Relaxed crystal structures

BN2S2OF7 (P21/m), relaxed in r2SCAN+D4:
{"group": "P2_1/m", "cell": {"a": 5.84, "b": 7.706, "c": 8.048, "beta": 109.74}, "sites": [["B", "2e", 0.1475, 0.25, 0.175], ["N", "2e", 0.6478, 0.25, 0.6572], ["N", "2e", 0.9613, 0.25, 0.9793], ["S", "2e", 0.7171, 0.25, 0.8646], ["S", "2e", 0.8329, 0.25, 0.5629], ["O", "2e", 0.0858, 0.25, 0.6451], ["F", "2e", 0.3773, 0.25, 0.1639], ["F", "4f", 0.1063, 0.1016, 0.2592], ["F", "4f", 0.2478, 0.6029, 0.5696], ["F", "4f", 0.4517, 0.6032, 0.1168]]}

(NS2)(AsF6) (C2/m), relaxed in r2SCAN+D4:
{"group": "C2/m", "cell": {"a": 9.391, "b": 6.333, "c": 5.206, "beta": 89.22}, "sites": [["As", "2a", 0, 0, 0], ["N", "2d", 0.5, 0, 0.5], ["S", "4i", 0.3576, 0, 0.6299], ["F", "4i", 0.1032, 0, 0.2741], ["F", "8j", -0.1093, 0.1944, 0.1343]]}

N3S3F3 (R-3), relaxed in r2SCAN+D4:
{"group": "R-3", "cell": {"a": 10.132, "c": 9.249}, "sites": [["S", "18f", 0.1416, -0.0331, 0.1905], ["N", "18f", 0.1646, 0.1337, 0.1662], ["F", "18f", 0.1564, -0.0345, 0.3672]]}

(SF3)(AsF6) (P63), relaxed in r2SCAN+D4:
{"group": "P6_3", "cell": {"a": 5.416, "c": 12.943}, "sites": [["As", "2b", "1/3", "2/3", 0], ["S", "2b", "2/3", "1/3", 0.1694], ["F", "6c", 0.6111, 0.9042, 0.083], ["F", "6c", 0.0509, 0.4238, -0.0725], ["F", "6c", 0.8815, 0.2836, 0.2294]]}

(SF3)(AsF6) (P63), relaxed in PBE+D3:
{"group": "P6_3", "cell": {"a": 5.528, "c": 13.381}, "sites": [["As", "2b", "1/3", "2/3", 0], ["S", "2b", "2/3", "1/3", 0.1682], ["F", "6c", 0.6037, 0.9125, 0.0819], ["F", "6c", 0.0588, 0.416, -0.0709], ["F", "6c", 0.8766, 0.2787, 0.2273]]}

(SF3)(BF4) (R3m), relaxed in r2SCAN+D4:
{"group": "R3m", "cell": {"a": 6.002, "c": 12.346}, "sites": [["B", "3a", 0, 0, 0], ["F", "3a", 0, 0, 0.1111], ["F", "9b", 0.1269, 0.2538, -0.0409], ["S", "3a", 0, 0, 0.3833], ["F", "9b", 0.1267, 0.2534, 0.4472]]}

(SCl3)(AsF6) (P63), relaxed in r2SCAN+D4:
{"group": "P6_3", "cell": {"a": 6.026, "c": 13.989}, "sites": [["As", "2b", "1/3", "2/3", 0], ["S", "2b", "2/3", "1/3", 0.1733], ["F", "6c", 0.5707, 0.9008, 0.0739], ["F", "6c", 0.0937, 0.4325, -0.0696], ["Cl", "6c", 0.9354, 0.2856, 0.2365]]}

(SClF2)(AsF6) (P21), relaxed in r2SCAN+D4:
{"group": "P2_1", "cell": {"a": 5.397, "b": 12.573, "c": 5.803, "beta": 120.05}, "sites": [["As", "2a", 0.6535, 0, 0.1465], ["S", "2a", 0.3342, 0.1813, 0.4672], ["F", "2a", 0.8875, 0.0925, 0.3874], ["F", "2a", 0.6999, 0.0673, -0.0931], ["F", "2a", 0.3723, 0.0875, 0.0808], ["F", "2a", 0.4206, -0.0878, -0.0917], ["F", "2a", 0.6051, -0.06, 0.3884], ["F", "2a", 0.9447, -0.0799, 0.2214], ["F", "2a", 0.292, 0.2276, 0.6915], ["F", "2a", 0.628, 0.2345, 0.5583], ["Cl", "2a", 0.091, 0.2767, 0.1774]]}

(SCl2F)(AsF6) (P21), relaxed in r2SCAN+D4:
{"group": "P2_1", "cell": {"a": 5.523, "b": 11.957, "c": 6.944, "beta": 127.48}, "sites": [["As", "2a", 0.4997, 0, 0.0242], ["S", "2a", 0.2741, 0.1633, 0.4122], ["F", "2a", 0.6673, 0.1305, 0.0589], ["F", "2a", 0.3961, -0.008, -0.2689], ["F", "2a", 0.155, 0.0632, -0.091], ["F", "2a", 0.3456, -0.1307, -0.0095], ["F", "2a", 0.6056, 0.0131, 0.3165], ["F", "2a", 0.8495, -0.0632, 0.1413], ["Cl", "2a", 0.1093, 0.2482, 0.5507], ["F", "2a", 0.6211, 0.1707, 0.6291], ["Cl", "2a", 0.259, 0.2734, 0.1959]]}

(SCl2F)(BF4) (Cm), relaxed in r2SCAN+D4:
{"group": "Cm", "cell": {"a": 10.617, "b": 6.666, "c": 6.152, "beta": 135.59}, "sites": [["B", "2a", 0, 0, 0], ["F", "2a", 0.1385, 0, 0.3197], ["F", "2a", 0.0757, 0, -0.1216], ["F", "4b", -0.1067, 0.1722, -0.1116], ["S", "2a", 0.4168, 0, 0.1886], ["F", "2a", 0.6016, 0, 0.2965], ["Cl", "4b", 0.4525, 0.2252, 0.4354]]}

(SClF2)(AsF6) (P21), relaxed in r2SCAN+D4:
{"group": "P2_1", "cell": {"a": 5.182, "b": 11.902, "c": 6.559, "beta": 125.46}, "sites": [["As", "2a", 0.5835, 0, 0.113], ["S", "2a", 0.3507, 0.1635, 0.4888], ["F", "2a", 0.7685, 0.1308, 0.1511], ["F", "2a", 0.4726, -0.0043, -0.1954], ["F", "2a", 0.2377, 0.0715, 0.0112], ["F", "2a", 0.4002, -0.1269, 0.0732], ["F", "2a", 0.6997, 0.0119, 0.4207], ["F", "2a", 0.9343, -0.0676, 0.2156], ["F", "2a", 0.1967, 0.2079, 0.6158], ["F", "2a", 0.6981, 0.1835, 0.7109], ["Cl", "2a", 0.2973, 0.2928, 0.2857]]}

(SBrF2)(AsF6) (P21), relaxed in r2SCAN+D4:
{"group": "P2_1", "cell": {"a": 5.16, "b": 12.134, "c": 6.7, "beta": 125.38}, "sites": [["As", "2a", 0.5954, 0, 0.1308], ["S", "2a", 0.3584, 0.1596, 0.5031], ["F", "2a", 0.7742, 0.1284, 0.1578], ["F", "2a", 0.4919, -0.0108, -0.1684], ["F", "2a", 0.2422, 0.0678, 0.0199], ["F", "2a", 0.4194, -0.1251, 0.1029], ["F", "2a", 0.7054, 0.0182, 0.4293], ["F", "2a", 0.9531, -0.0648, 0.2423], ["F", "2a", 0.1942, 0.2022, 0.6219], ["F", "2a", 0.7043, 0.176, 0.7291], ["Br", "2a", 0.3225, 0.2985, 0.2961]]}

(SBrF2)(AsF6) (P21), relaxed in r2SCAN+D4:
{"group": "P2_1", "cell": {"a": 5.443, "b": 11.658, "c": 7.049, "beta": 126.84}, "sites": [["As", "2a", 0.5095, 0, 0.0033], ["S", "2a", 0.2765, 0.1551, 0.3928], ["F", "2a", 0.7066, 0.1265, 0.0326], ["F", "2a", 0.4175, -0.0192, -0.2788], ["F", "2a", 0.1767, 0.0777, -0.119], ["F", "2a", 0.3242, -0.125, -0.0214], ["F", "2a", 0.6073, 0.0256, 0.2861], ["F", "2a", 0.8513, -0.0754, 0.1325], ["Br", "2a", 0.1169, 0.269, 0.5294], ["F", "2a", 0.6258, 0.1676, 0.5894], ["F", "2a", 0.2618, 0.2328, 0.2083]]}

(SBrF2)(AsF6) (P1), relaxed in r2SCAN+D4:
{"group": "P1", "cell": {"a": 5.263, "b": 6.573, "c": 6.49, "alpha": 99.08, "beta": 125.58, "gamma": 98.2}, "sites": [["As", "1a", 0.5954, 0, 0.1308], ["S", "1a", 0.5019, 0.3256, 0.6212], ["F", "1a", 0.8882, 0.2535, 0.2738], ["F", "1a", 0.4837, 0.0009, -0.18], ["F", "1a", 0.3147, 0.1347, 0.0852], ["F", "1a", 0.3083, -0.2457, -0.0044], ["F", "1a", 0.7135, 0.0094, 0.4476], ["F", "1a", 0.8867, -0.1257, 0.1861], ["F", "1a", 0.4113, 0.4045, 0.8015], ["F", "1a", 0.8681, 0.3608, 0.8476], ["Br", "1a", 0.5377, 0.6008, 0.4966]]}
